Relaxed crystal structures

Na3Ag3P2 (R-3m), relaxed in r2SCAN+rVV10:
{"group": "R-3m", "cell": {"a": 5.551, "c": 19.572}, "sites": [["Na", "3a", 0, 0, 0], ["Na", "6c", 0, 0, 0.4059], ["Ag", "9d", 0.5, 0, 0.5], ["P", "6c", 0, 0, 0.2617]]}

Na3Sb (P63/mmc), relaxed in r2SCAN+rVV10:
{"group": "P6_3/mmc", "cell": {"a": 5.305, "c": 9.436}, "sites": [["Na", "2b", 0, 0, 0.25], ["Na", "4f", "1/3", "2/3", 0.5832], ["Sb", "2c", "1/3", "2/3", 0.25]]}

Na2CaSbH (P4/mmm), relaxed in r2SCAN+rVV10:
{"group": "P4/mmm", "cell": {"a": 4.621, "c": 4.993}, "sites": [["Sb", "1a", 0, 0, 0], ["Ca", "1c", 0.5, 0.5, 0], ["H", "1d", 0.5, 0.5, 0.5], ["Na", "2e", 0, 0.5, 0.5]]}

Na2BaSbH (P4/mmm), relaxed in r2SCAN+rVV10:
{"group": "P4/mmm", "cell": {"a": 4.957, "c": 5.366}, "sites": [["Sb", "1a", 0, 0, 0], ["Ba", "1c", 0.5, 0.5, 0], ["H", "1d", 0.5, 0.5, 0.5], ["Na", "2e", 0, 0.5, 0.5]]}

Na2SrSbH (P4/mbm), relaxed in r2SCAN+rVV10:
{"group": "P4/mbm", "cell": {"a": 6.767, "c": 5.215}, "sites": [["Na", "4g", 0.2016, 0.7016, 0], ["Sr", "2b", 0, 0, 0.5], ["Sb", "2c", 0, 0.5, 0.5], ["H", "2a", 0, 0, 0]]}

Na2BaSbH (P4/mbm), relaxed in r2SCAN+rVV10:
{"group": "P4/mbm", "cell": {"a": 7.054, "c": 5.423}, "sites": [["Na", "4g", 0.1815, 0.6815, 0], ["Ba", "2b", 0, 0, 0.5], ["Sb", "2c", 0, 0.5, 0.5], ["H", "2a", 0, 0, 0]]}

Na2SrSbH (I4/mcm), relaxed in r2SCAN+rVV10:
{"group": "I4/mcm", "cell": {"a": 6.767, "c": 10.43}, "sites": [["Na", "8h", 0.2016, 0.7016, 0], ["Sr", "4a", 0, 0, 0.25], ["Sb", "4b", 0, 0.5, 0.25], ["H", "4c", 0, 0, 0]]}

Na2SrSbH (Pmma), relaxed in r2SCAN+rVV10:
{"group": "Pmma", "cell": {"a": 7.14, "b": 4.723, "c": 7.048}, "sites": [["Sr", "2a", 0, 0, 0], ["Na", "2c", 0, 0, 0.5], ["Na", "2f", 0.25, 0.5, 0.3032], ["H", "2e", 0.25, 0, 0.2544], ["Sb", "2f", 0.25, 0.5, 0.7625]]}

Na2SrSbH (P42/mmc), relaxed in r2SCAN+rVV10:
{"group": "P4_2/mmc", "cell": {"a": 4.967, "c": 9.492}, "sites": [["H", "2a", 0, 0, 0], ["Sr", "2c", 0, 0.5, 0], ["Na", "2d", 0, 0.5, 0.5], ["Na", "2e", 0, 0, 0.25], ["Sb", "2f", 0.5, 0.5, 0.25]]}
